Relaxed structures from a DFT study of these cases:
- HfCl4 adsorbed on a full inhibitor layer of butanethiol (bound by BuSH + OH* → C4H9S* + H2O; 5.7 per nm²) on wurtzite CoO(0001) with 5.7 bridging OH per nm² (a model of cobalt's native oxide)
- the reaction [C4H9S]* + HfCl4 → Cl* + [C4H9S]HfCl3 at a full inhibitor layer of butanethiol (bound by BuSH + OH* → C4H9S* + H2O; 5.7 per nm²) on wurtzite CoO(0001) with 5.7 bridging OH per nm² (a model of cobalt's native oxide)
- the reaction HfCl4 → HfCl3* + Cl* at a full inhibitor layer of butanethiol (bound by BuSH + OH* → C4H9S* + H2O; 5.7 per nm²) on wurtzite CoO(0001) with 5.7 bridging OH per nm² (a model of cobalt's native oxide)
- HfCl4 adsorbed on a full inhibitor layer of butanethiol (bound by BuSH + OH* → C4H9S* + H2O; 5.7 per nm²), less one molecule per cell, on wurtzite CoO(0001) with 5.7 bridging OH per nm² (a model of cobalt's native oxide)
- the reaction O-H* + HfCl4 → O-HfCl3* + HCl at a full inhibitor layer of butanethiol (bound by BuSH + OH* → C4H9S* + H2O; 5.7 per nm²), less one molecule per cell, on wurtzite CoO(0001) with 5.7 bridging OH per nm² (a model of cobalt's native oxide)
- the reaction [C4H9S]* + HfCl4 → Cl* + [C4H9S]HfCl3 at a full inhibitor layer of butanethiol (bound by BuSH + OH* → C4H9S* + H2O; 5.7 per nm²), less one molecule per cell, on wurtzite CoO(0001) with 5.7 bridging OH per nm² (a model of cobalt's native oxide)
- the reaction HfCl4 → HfCl3* + Cl* at a full inhibitor layer of butanethiol (bound by BuSH + OH* → C4H9S* + H2O; 5.7 per nm²), less one molecule per cell, on wurtzite CoO(0001) with 5.7 bridging OH per nm² (a model of cobalt's native oxide)

They can include metastable forms and reference structures, such as a clean host or a free molecule. Learned potentials proposed many of the starting structures, and made any amorphous part.

A slab (C32Co48H80O48S8), relaxed in r2SCAN+rVV10 with the first 40 atoms held:
216
Lattice="12.7368 0 0 -6.3684 11.0304 0 0 0 27.5" pbc="T T F"
H 1.754 0.906 6
H 8.122 0.905 6.001
H 0.161 3.662 6
H 6.529 3.664 6.001
H -1.429 6.42 6.001
H 4.937 6.42 6
H -3.023 9.176 6.001
H 3.343 9.177 6.001
O 1.616 0.841 6.953
O 7.983 0.842 6.953
O 4.662 0.851 7.036
O 11.029 0.853 7.035
O 0.023 3.599 6.952
O 3.07 3.609 7.035
O 6.391 3.6 6.953
O 9.437 3.61 7.036
O -1.568 6.356 6.953
O 1.477 6.366 7.035
O 4.799 6.357 6.953
O 7.845 6.368 7.035
O -3.161 9.113 6.953
O -0.115 9.124 7.035
O 3.206 9.114 6.953
O 6.253 9.125 7.036
Co -0.131 1.685 7.573
Co 6.237 1.686 7.574
Co -1.722 4.443 7.574
Co 4.645 4.444 7.574
Co -3.314 7.199 7.574
Co 3.053 7.201 7.574
Co -4.906 9.958 7.574
Co 1.461 9.959 7.574
Co 3.227 1.888 7.74
Co 9.595 1.89 7.74
Co 1.635 4.645 7.739
Co 8.002 4.647 7.74
Co 0.044 7.403 7.741
Co 6.411 7.405 7.739
Co -1.549 10.16 7.74
Co 4.818 10.162 7.739
O -0.088 1.842 9.528
O 6.281 1.842 9.529
O -1.636 4.583 9.546
O 4.732 4.583 9.546
O -3.228 7.343 9.546
O 3.14 7.343 9.547
O -4.743 10.127 9.522
O 1.625 10.128 9.523
O 3.156 1.803 9.688
O 9.524 1.803 9.688
O 1.623 4.581 9.67
O 7.991 4.581 9.67
O -0.129 7.333 9.659
O 6.239 7.333 9.658
O -1.653 10.084 9.685
O 4.716 10.084 9.684
Co 1.496 0.926 10.204
Co 7.864 0.927 10.205
Co -0.034 3.682 10.18
Co 6.335 3.682 10.181
Co 1.52 6.456 10.21
Co 7.888 6.457 10.209
Co 0.016 9.21 10.183
Co 6.384 9.21 10.182
Co 4.754 0.895 10.348
Co 11.122 0.895 10.348
Co -1.701 6.384 10.313
Co 4.668 6.385 10.313
Co -3.241 9.143 10.317
Co 3.128 9.144 10.317
Co 3.192 3.642 10.351
Co 9.56 3.642 10.35
O 1.382 0.999 12.14
O 7.751 0.999 12.141
O 0.163 3.753 12.096
O 6.531 3.753 12.097
O 1.346 6.542 12.134
O 7.715 6.542 12.134
O 0.143 9.295 12.095
O 6.511 9.295 12.094
O 4.712 0.825 12.313
O 11.08 0.825 12.313
O 3.205 3.583 12.313
O 9.574 3.583 12.312
O -1.678 6.309 12.279
O 4.69 6.309 12.279
O -3.181 9.047 12.291
O 3.188 9.047 12.292
Co 1.679 4.737 12.823
Co 8.048 4.737 12.822
Co -0.201 7.486 12.835
Co 6.167 7.486 12.835
Co -4.686 10.21 12.834
Co 1.683 10.21 12.835
Co 3.042 1.715 12.928
Co 9.412 1.715 12.929
Co -0.149 1.948 12.873
Co 6.219 1.949 12.874
Co -1.497 4.45 12.929
Co 4.871 4.45 12.929
Co -3.347 7.189 12.922
Co 3.021 7.188 12.923
Co -1.544 9.975 12.913
Co 4.825 9.974 12.913
S 2.729 0.164 14.712
S 9.099 0.164 14.713
S -0.627 3.269 14.703
S 5.741 3.271 14.704
S 2.709 5.667 14.711
S 9.078 5.667 14.71
S -0.668 8.798 14.682
S 5.702 8.796 14.682
H 0.492 0.397 15.619
H 6.861 0.398 15.617
H 0.481 5.937 15.618
H 6.85 5.946 15.612
H 3.606 2.866 15.734
H 9.977 2.872 15.738
H -2.793 8.411 15.733
H 3.578 8.406 15.735
C 1.48 0.736 15.942
C 7.849 0.738 15.94
H 1.482 1.828 15.938
H 7.851 1.83 15.934
C 1.472 6.271 15.936
C 7.842 6.271 15.935
H 1.484 7.363 15.921
H 7.861 7.363 15.928
C -1.757 8.255 16.043
C 4.614 8.254 16.045
C 4.641 2.727 16.057
C 11.011 2.729 16.058
H 4.809 1.657 16.204
H 11.176 1.658 16.204
H -1.601 7.182 16.178
H 4.774 7.182 16.183
H -1.678 4.57 17.145
H 4.674 4.569 17.143
H -1.686 10.086 17.144
H 4.682 10.09 17.138
C 1.818 0.195 17.318
C 8.184 0.202 17.319
C -1.437 3.516 17.323
C 4.921 3.516 17.322
H 1.753 4.644 17.302
H 8.104 4.632 17.291
C 1.81 5.739 17.316
C 8.172 5.726 17.312
C -1.449 9.029 17.311
C 4.92 9.033 17.31
H -4.61 10.131 17.3
H 1.757 10.137 17.304
H -0.364 3.475 17.542
H 5.994 3.481 17.545
H -0.374 8.98 17.517
H 5.995 8.987 17.517
H 2.857 0.445 17.56
H 9.222 0.453 17.562
H 2.848 5.992 17.558
H 9.213 5.967 17.557
H -0.132 0.452 18.192
H 6.231 0.462 18.182
H -0.143 6.001 18.178
H 6.221 6 18.174
H 3.063 3.054 18.306
H 9.441 3.067 18.313
H -3.298 8.584 18.321
H 3.072 8.582 18.317
C 0.901 0.747 18.404
C 7.263 0.757 18.399
H 0.919 1.843 18.367
H 7.283 1.853 18.359
C 0.889 6.294 18.396
C 7.256 6.283 18.395
H 0.91 7.39 18.359
H 7.287 7.379 18.364
C 4.136 2.994 18.52
C 10.515 2.999 18.523
C -2.222 8.506 18.516
C 4.147 8.515 18.517
H -2.011 7.438 18.643
H 4.361 1.929 18.66
H 10.732 1.933 18.663
H 4.367 7.45 18.655
H -2.06 4.83 19.673
H 4.282 4.826 19.67
H -2.03 10.325 19.68
H 4.314 10.346 19.666
C 1.305 0.28 19.794
C 7.658 0.292 19.793
C -1.889 3.758 19.8
C 4.459 3.754 19.798
H 1.33 4.736 19.839
H 7.679 4.711 19.828
C 1.283 5.827 19.79
C 7.645 5.803 19.786
C -1.868 9.25 19.796
C 4.49 9.274 19.791
H -5.017 10.218 19.843
H 1.336 10.232 19.844
H 5.543 9.143 20.048
H 2.295 0.66 20.058
H 8.646 0.674 20.063
H -0.839 3.622 20.068
H 5.51 3.626 20.069
H 2.27 6.209 20.062
H 8.637 6.172 20.059
H -0.816 9.102 20.05
H 6.948 0.633 20.55
H 6.938 6.145 20.544
H 0.572 6.166 20.546
H 0.6 0.618 20.556
H 3.851 3.414 20.638
H 10.24 3.422 20.642
H -2.47 8.912 20.642
H 3.892 8.936 20.639

A slab (C28Cl4Co48H72HfO49S7), relaxed in r2SCAN+rVV10 with the first 40 atoms held:
209
Lattice="12.7368 0 0 -6.3684 11.0304 0 0 0 32.5" pbc="T T F"
H 1.754 0.906 6.001
H 8.122 0.905 6.001
H 0.161 3.662 6
H 6.529 3.664 6.001
H -1.429 6.42 6.001
H 4.937 6.42 6.001
H -3.023 9.176 6.001
H 3.343 9.177 6.001
O 1.616 0.841 6.953
O 7.983 0.842 6.953
O 4.662 0.851 7.036
O 11.029 0.853 7.035
O 0.023 3.599 6.952
O 3.07 3.609 7.035
O 6.391 3.6 6.953
O 9.437 3.61 7.036
O -1.568 6.356 6.953
O 1.477 6.366 7.036
O 4.799 6.357 6.953
O 7.845 6.368 7.035
O -3.161 9.113 6.953
O -0.115 9.124 7.035
O 3.206 9.114 6.953
O 6.253 9.125 7.036
Co -0.131 1.685 7.573
Co 6.237 1.686 7.574
Co -1.722 4.443 7.574
Co 4.645 4.444 7.574
Co -3.314 7.199 7.574
Co 3.053 7.201 7.574
Co -4.906 9.958 7.574
Co 1.461 9.959 7.574
Co 3.227 1.888 7.74
Co 9.595 1.89 7.74
Co 1.635 4.645 7.739
Co 8.002 4.647 7.74
Co 0.044 7.403 7.741
Co 6.411 7.405 7.739
Co -1.549 10.16 7.74
Co 4.818 10.162 7.739
O -0.108 1.858 9.517
O 6.291 1.857 9.525
O -1.653 4.575 9.534
O -3.241 7.377 9.538
O 3.173 7.364 9.541
O -4.738 10.132 9.522
O 1.584 10.089 9.55
O 4.719 4.594 9.554
O 3.145 1.834 9.682
O 9.503 1.786 9.685
O 1.62 4.58 9.663
O 7.979 4.589 9.668
O -0.132 7.34 9.664
O 6.227 7.345 9.657
O -1.633 10.088 9.706
O 4.7 10.095 9.681
Co 1.482 0.943 10.166
Co 7.851 0.902 10.205
Co -0.042 3.694 10.174
Co 6.322 3.696 10.188
Co 1.547 6.467 10.161
Co 7.88 6.472 10.185
Co 6.371 9.227 10.174
Co 4.744 0.923 10.314
Co 9.544 3.632 10.33
Co -1.723 6.386 10.269
Co 4.673 6.389 10.34
Co -3.24 9.162 10.338
Co 0.001 9.189 10.291
Co 3.126 9.152 10.342
Co 11.116 0.902 10.351
Co 3.181 3.664 10.377
O 7.732 0.932 12.146
O 1.357 1.029 12.086
O 0.168 3.794 12.08
O 6.504 3.765 12.106
O 1.472 6.593 12.069
O 7.716 6.55 12.104
O 6.482 9.311 12.08
O -1.758 6.256 12.215
O 4.68 0.9 12.275
O 11.1 0.857 12.309
O 9.522 3.555 12.288
O 4.726 6.303 12.319
O -3.182 9.065 12.334
O 3.189 9.096 12.32
O 0.053 9.196 12.259
O 3.189 3.627 12.352
Co -0.174 7.322 12.729
Co 8.032 4.749 12.802
Co 1.678 4.767 12.85
Co 6.197 7.499 12.848
Co -1.582 10.067 12.843
Co -4.727 10.242 12.813
Co 9.403 1.688 12.9
Co 2.99 1.758 12.91
Co 6.237 1.943 12.862
Co -0.142 1.989 12.884
Co -1.548 4.403 12.88
Co -3.376 7.193 12.939
Co 1.638 10.168 12.919
Co 4.868 4.438 12.981
Co 3.132 7.245 12.98
Co 4.832 10.017 12.983
O -0.764 7.083 14.64
S 9.212 0.155 14.7
S 2.595 0.28 14.664
S 5.809 3.168 14.734
S -0.61 3.368 14.695
S 9.021 5.692 14.703
S 2.196 6.016 14.712
H -0.87 6.117 14.728
S 5.8 8.816 14.682
Cl -0.771 9.985 15.076
H 6.779 5.789 15.616
H 0.465 0.565 15.791
H 10.361 2.191 15.795
H 3.857 4.62 15.754
C 1.499 0.809 16.045
H 5.105 1.261 15.973
H 8.211 1.891 16.043
H 3.858 2.49 15.992
C 7.759 6.106 15.98
H 3.798 8.509 15.987
H 1.582 1.894 16.131
C 4.929 2.327 16.105
C -1.724 3.006 16.101
H 2.186 4.157 16.115
C 2.886 4.997 16.07
H 7.762 7.19 16.098
H 7.305 0.379 16.153
C 8.304 0.81 16.168
H 10.409 3.909 16.204
H 4.972 7.205 16.222
C 4.856 8.287 16.154
Hf -0.786 7.914 16.476
H 8.028 4.321 17.143
H -4.593 10.056 17.159
C 1.984 0.087 17.288
H 3.075 0.163 17.328
C 8.125 5.405 17.276
H 5.256 10.063 17.286
H -0.761 1.623 17.438
C -0.982 2.691 17.396
H -0.013 3.197 17.398
C 2.963 5.696 17.425
Cl -0.429 5.783 17.382
H 2.32 6.578 17.436
C 5.384 8.981 17.401
C 9.02 0.442 17.454
H 10.013 0.892 17.48
H 6.511 2.722 17.499
C 5.422 2.792 17.462
H 9.178 5.598 17.499
Cl -2.819 8.267 17.534
H 6.463 8.805 17.479
H 2.807 10.394 17.477
H 5.178 3.85 17.607
H 3.98 6.057 17.584
Cl 0.854 8.859 17.861
H 6.228 5.626 18.278
H 5.103 0.907 18.446
H 1.569 4.405 18.417
H 3.726 1.975 18.494
H -2.033 4.167 18.545
C 7.282 5.869 18.456
H 7.34 6.961 18.528
H 0.333 0.358 18.643
H 7.198 0.478 18.58
C 1.406 0.56 18.614
C 4.815 1.956 18.585
C -1.761 3.114 18.64
H 3.236 3.92 18.612
C 2.577 4.789 18.588
H 3.623 8.663 18.606
C 8.213 0.87 18.675
H 1.513 1.647 18.708
H 8.117 1.962 18.68
H 10.033 2.569 18.692
C 4.703 8.504 18.68
H 4.842 7.425 18.775
H 7.742 4.159 19.71
H -4.38 9.812 19.709
H 3.145 0.097 19.828
C 7.75 5.25 19.766
C -4.291 10.897 19.793
C -0.98 2.916 19.931
H -0.052 3.493 19.917
C 2.628 5.514 19.925
H 1.967 6.384 19.918
C 5.252 9.173 19.931
H 5.166 10.26 19.876
C 8.812 0.401 19.991
C 5.219 2.431 19.973
H 8.772 5.562 19.993
H 2.498 10.342 20.025
H 9.823 0.79 20.13
H -0.712 1.868 20.087
H 6.296 2.346 20.121
H 4.948 3.48 20.124
H 3.639 5.868 20.145
H 6.308 8.931 20.07
H 7.113 5.545 20.603
H 1.632 0.17 20.743
H 2.321 4.862 20.745
H 8.211 0.731 20.841
H 4.728 1.844 20.752
H -1.562 3.242 20.796
H 4.714 8.844 20.823

A slab (C28Cl4Co48H72HfO49S7), relaxed in r2SCAN+rVV10 with the first 40 atoms held:
209
Lattice="12.7368 0 0 -6.3684 11.0304 0 0 0 32.5" pbc="T T F"
H 1.754 0.906 6.001
H 8.122 0.905 6.001
H 0.161 3.662 6
H 6.529 3.664 6.001
H -1.429 6.42 6.001
H 4.937 6.42 6.001
H -3.023 9.176 6.001
H 3.343 9.177 6.001
O 1.616 0.841 6.953
O 7.983 0.842 6.953
O 4.662 0.851 7.036
O 11.029 0.853 7.035
O 0.023 3.599 6.952
O 3.07 3.609 7.035
O 6.391 3.6 6.953
O 9.437 3.61 7.036
O -1.568 6.356 6.953
O 1.477 6.366 7.036
O 4.799 6.357 6.953
O 7.845 6.368 7.035
O -3.161 9.113 6.953
O -0.115 9.124 7.035
O 3.206 9.114 6.953
O 6.253 9.125 7.036
Co -0.131 1.685 7.573
Co 6.237 1.686 7.574
Co -1.722 4.443 7.574
Co 4.645 4.444 7.574
Co -3.314 7.199 7.574
Co 3.053 7.201 7.574
Co -4.906 9.958 7.574
Co 1.461 9.959 7.574
Co 3.227 1.888 7.74
Co 9.595 1.89 7.74
Co 1.635 4.645 7.739
Co 8.002 4.647 7.74
Co 0.044 7.403 7.741
Co 6.411 7.405 7.739
Co -1.549 10.16 7.74
Co 4.818 10.162 7.739
O -0.104 1.848 9.513
O 6.306 1.848 9.534
O -1.631 4.595 9.529
O 4.748 4.594 9.539
O -3.229 7.366 9.54
O -4.744 10.12 9.521
O 6.223 7.343 9.65
O 3.151 7.36 9.553
O 1.571 10.081 9.562
O 3.139 1.795 9.668
O 9.488 1.775 9.686
O 1.645 4.587 9.664
O 7.968 4.586 9.664
O -0.1 7.335 9.677
O -1.612 10.074 9.717
O 4.693 10.084 9.676
Co -0.021 3.689 10.141
Co 1.478 0.926 10.175
Co 7.846 0.883 10.248
Co 6.323 3.684 10.219
Co 1.552 6.457 10.233
Co 7.876 6.472 10.166
Co 6.362 9.221 10.178
Co 4.753 0.92 10.306
Co 11.111 0.893 10.338
Co 3.22 3.636 10.319
Co 9.555 3.637 10.272
Co -1.698 6.401 10.28
Co 4.667 6.383 10.335
Co -3.24 9.16 10.319
Co 0.014 9.171 10.343
Co 3.119 9.155 10.355
O 0.175 3.778 12.044
O 1.355 1.005 12.094
O 6.488 3.754 12.134
O 7.699 6.536 12.087
O 6.477 9.288 12.079
O 7.728 0.913 12.203
O 9.549 3.601 12.226
O -1.736 6.309 12.239
O 1.445 6.522 12.167
O 11.096 0.846 12.283
O 4.683 0.911 12.269
O 3.268 3.526 12.262
O 4.697 6.285 12.286
O -3.192 9.076 12.323
O 3.195 9.118 12.327
O 0.063 9.166 12.324
Co 1.763 4.66 12.745
Co -1.582 10.074 12.74
Co -1.525 4.433 12.838
Co 8.032 4.736 12.76
Co 6.153 7.46 12.819
Co -4.756 10.231 12.838
Co 2.987 1.714 12.927
Co 9.392 1.756 12.853
Co 6.237 1.947 12.912
Co -0.16 1.976 12.852
Co -3.399 7.206 12.874
Co -0.16 7.293 12.88
Co 3.095 7.256 12.972
Co 4.836 10.006 12.999
Co 4.853 4.399 13.132
Co 1.671 10.191 13.072
S -0.568 3.409 14.623
S 3.091 5.47 14.557
S 2.495 0.272 14.737
S 9.502 0.459 14.7
S 9.089 5.687 14.653
S 5.859 8.762 14.669
S 5.917 3.168 14.813
H -1.638 6.445 14.882
O -0.804 6.981 14.853
Cl -0.831 10.526 15.022
Cl 1.73 8.509 15.052
H 6.891 5.785 15.614
H 0.29 0.392 15.737
H 1.173 1.917 15.895
H 10.136 3.231 15.864
C 1.261 0.834 15.979
H 4.575 1.59 16.041
H 1.196 5.683 16.006
C 7.871 6.124 15.957
H 7.863 7.21 16.046
H 7.496 0.57 16.054
C -1.556 3.032 16.107
H 3.941 3.225 16.147
H 1.94 4.103 16.124
C 2.158 5.174 16.108
Hf -0.49 8.436 16.136
H 3.955 8.411 16.075
C 8.532 0.867 16.204
C 4.855 2.63 16.201
H 5.133 7.11 16.228
C 5.017 8.194 16.181
H 8.541 1.956 16.29
H 11.293 1.965 16.307
H -1.289 4.926 17.093
Cl -2.651 8.393 17.071
H 8.139 4.366 17.152
C -1.102 3.863 17.294
H 3.915 5.217 17.349
C 8.259 5.451 17.26
H 5.466 9.95 17.322
H 2.716 10.161 17.343
C 1.743 0.428 17.362
H -0.02 3.764 17.412
C 2.891 5.608 17.362
H 2.969 6.697 17.378
C 5.581 8.866 17.419
H -4.617 10.369 17.443
C 9.106 0.219 17.451
H 2.783 0.745 17.478
H 6.543 2.355 17.499
C 5.553 2.816 17.538
H 9.319 5.638 17.459
H 6.657 8.675 17.484
H 10.16 0.501 17.562
H 5.719 3.882 17.72
H 6.376 5.796 18.244
Cl 0.584 8.213 18.228
H -0.126 0.673 18.404
H 0.862 2.117 18.36
C 7.442 5.956 18.44
C 0.908 1.03 18.484
H 4.675 1.129 18.538
H 9.864 3.59 18.484
H 7.577 7.039 18.522
H 7.286 0.33 18.593
C -1.794 3.449 18.588
H 2.115 4.031 18.6
C 2.172 5.126 18.617
H 1.14 5.485 18.599
H 3.825 8.649 18.638
C 8.334 0.636 18.698
C 4.755 2.212 18.689
H 11.096 2.377 18.749
H 3.731 2.599 18.654
H 4.914 7.288 18.712
C 4.886 8.38 18.686
H 8.331 1.731 18.761
H -1.373 5.302 19.64
H 7.745 4.21 19.695
C -1.282 4.223 19.796
C 7.838 5.298 19.753
C 1.465 0.702 19.863
H 3.892 5.276 19.932
C 2.844 5.588 19.901
C 8.908 0.059 19.982
H 2.455 1.143 19.996
H -0.227 4.006 19.978
H 8.876 5.53 20.002
H 2.82 6.677 19.981
C 5.507 8.928 19.96
H 2.516 9.998 19.968
H 5.501 10.02 19.967
H -4.802 10.654 20
H 9.948 0.37 20.118
H 6.366 2.078 20.137
C 5.359 2.494 20.057
H 6.547 8.605 20.057
H 5.43 3.567 20.242
H 7.211 5.642 20.578
H 0.82 1.081 20.659
H -1.838 3.966 20.7
H 2.347 5.176 20.782
H 4.967 8.588 20.846
H 8.344 0.393 20.855
H 4.756 2.057 20.855

A slab (C28Co48H72O49S7), relaxed in r2SCAN+rVV10 with the first 40 atoms held:
204
Lattice="12.7368 0 0 -6.3684 11.0304 0 0 0 27.5" pbc="T T F"
H 1.754 0.906 6
H 8.122 0.905 6.001
H 0.161 3.662 6
H 6.529 3.664 6.001
H -1.429 6.42 6.001
H 4.937 6.42 6
H -3.023 9.176 6.001
H 3.343 9.177 6.001
O 1.616 0.841 6.953
O 7.983 0.842 6.953
O 4.662 0.851 7.036
O 11.029 0.853 7.035
O 0.023 3.599 6.952
O 3.07 3.609 7.035
O 6.391 3.6 6.953
O 9.437 3.61 7.036
O -1.568 6.356 6.953
O 1.477 6.366 7.035
O 4.799 6.357 6.953
O 7.845 6.368 7.035
O -3.161 9.113 6.953
O -0.115 9.124 7.035
O 3.206 9.114 6.953
O 6.253 9.125 7.036
Co -0.131 1.685 7.573
Co 6.237 1.686 7.574
Co -1.722 4.443 7.574
Co 4.645 4.444 7.574
Co -3.314 7.199 7.574
Co 3.053 7.201 7.574
Co -4.906 9.958 7.574
Co 1.461 9.959 7.574
Co 3.227 1.888 7.74
Co 9.595 1.89 7.74
Co 1.635 4.645 7.739
Co 8.002 4.647 7.74
Co 0.044 7.403 7.741
Co 6.411 7.405 7.739
Co -1.549 10.16 7.74
Co 4.818 10.162 7.739
O -0.101 1.846 9.529
O 6.274 1.856 9.53
O -1.645 4.577 9.547
O 4.736 4.588 9.547
O -3.239 7.343 9.542
O 3.136 7.348 9.541
O -4.758 10.141 9.517
O 1.612 10.138 9.525
O 3.156 1.807 9.69
O 9.515 1.81 9.693
O 1.622 4.584 9.669
O 7.998 4.589 9.673
O -0.145 7.347 9.657
O 6.241 7.342 9.659
O -1.651 10.097 9.683
O 4.708 10.099 9.684
Co 1.488 0.94 10.197
Co 7.854 0.938 10.211
Co -0.038 3.687 10.18
Co 6.342 3.694 10.188
Co 1.507 6.466 10.193
Co 7.883 6.461 10.226
Co 0.008 9.219 10.209
Co 6.373 9.22 10.183
Co 3.193 3.648 10.348
Co -1.711 6.381 10.307
Co 4.667 6.394 10.303
Co -3.247 9.154 10.283
Co 3.119 9.152 10.303
Co 4.755 0.903 10.359
Co 11.111 0.906 10.364
Co 9.556 3.644 10.373
O 1.372 1.008 12.134
O 0.175 3.752 12.095
O 6.569 3.788 12.104
O 1.317 6.551 12.114
O 0.12 9.317 12.124
O 6.48 9.307 12.097
O 7.725 1.011 12.151
O 7.698 6.554 12.153
O -3.217 9.065 12.244
O 4.717 0.839 12.329
O 11.065 0.837 12.336
O 3.216 3.587 12.313
O 9.573 3.571 12.341
O -1.711 6.274 12.268
O 4.686 6.327 12.268
O 3.175 9.04 12.274
Co 1.691 4.748 12.796
Co 8.089 4.77 12.849
Co -0.245 7.492 12.785
Co -4.706 10.213 12.809
Co 1.673 10.206 12.804
Co 3.034 1.718 12.916
Co -0.146 1.958 12.883
Co 6.208 1.999 12.874
Co -1.486 4.427 12.937
Co 4.884 4.476 12.893
Co -3.357 7.227 12.898
Co 3.005 7.179 12.893
Co 6.153 7.506 12.852
Co -1.582 9.983 12.932
Co 4.797 9.981 12.914
Co 9.388 1.701 12.953
O -1.088 8.574 14.217
S 2.768 0.123 14.671
S 8.995 0.11 14.725
S -0.614 3.25 14.734
S 5.707 3.354 14.713
S 2.553 5.745 14.718
S 9.161 5.794 14.734
S 5.653 8.814 14.7
H -1.723 8.206 14.844
H 0.191 6.218 14.999
H 6.658 0.506 15.276
H 1.185 7.617 15.427
H 3.47 2.95 15.481
H 6.902 6.154 15.543
C 1.097 6.532 15.527
H 0.571 0.372 15.658
H 9.935 2.925 15.663
H 3.495 8.392 15.67
C 7.601 0.613 15.82
H 10.976 1.523 15.926
C 4.454 2.848 15.945
C 1.583 0.595 16.001
C 10.937 2.613 15.971
C 7.896 6.335 15.958
C 4.521 8.255 16.021
H 1.667 1.675 16.143
H 7.728 1.673 16.053
H 8.013 7.412 16.095
H 4.615 1.791 16.169
H 4.687 7.184 16.164
H 1.163 9.745 16.818
H 4.393 4.751 16.921
C 0.989 6.134 16.985
H 7.893 4.52 17.095
H 0.91 5.044 17.055
H -1.131 6.461 17.12
H -4.617 9.803 17.118
H 4.551 10.09 17.12
C 1.22 10.807 17.085
C 4.525 3.699 17.199
C 8.077 5.588 17.267
C 4.751 9.028 17.306
C -4.468 10.877 17.283
C -1.502 3.1 17.377
H -1.609 4.189 17.422
H 1.904 6.424 17.514
H -0.169 7.869 17.52
H -0.885 10.895 17.507
H -3.407 11.008 17.526
H -0.46 2.872 17.634
H 9.119 5.677 17.598
C -0.223 6.781 17.649
H 5.804 8.949 17.598
H 2.168 10.946 17.617
H 2.471 3.361 17.705
H 5.518 3.609 17.656
C 6.424 0.139 18.001
H 6.11 6.024 18.025
H 6.395 1.228 18.136
H 9.263 2.668 18.12
H 2.815 8.579 18.131
H -0.01 0.208 18.214
C 3.447 3.3 18.2
H 10.403 1.347 18.287
C 10.302 2.435 18.384
C 7.149 6.106 18.36
C 3.865 8.523 18.44
C 1.051 0.315 18.46
H 3.585 2.248 18.48
H 7.339 7.175 18.514
H 1.223 1.385 18.623
H 4.077 7.461 18.614
C -0.318 6.433 19.128
H 3.272 5.221 19.182
H -0.367 5.35 19.268
H 0.199 9.402 19.254
C 3.445 4.175 19.445
C 0.154 10.489 19.36
H 7.141 4.288 19.544
H -1.202 6.874 19.593
H -5.171 9.505 19.598
H 3.842 10.366 19.585
C 7.332 5.357 19.673
H 0.563 6.792 19.669
C 4.065 9.305 19.731
C -4.997 10.576 19.734
C 10.577 2.853 19.821
H 10.432 3.928 19.949
H 1.058 10.805 19.886
H 4.403 4.118 19.968
H 8.355 5.465 20.043
H -3.947 10.703 20.011
H -0.703 10.726 19.993
H -1.129 2.62 20.103
H 2.662 3.876 20.146
H 5.099 9.232 20.076
H 6.655 5.726 20.447
H 9.915 2.341 20.522
H 3.417 8.937 20.529
H -5.609 10.91 20.574
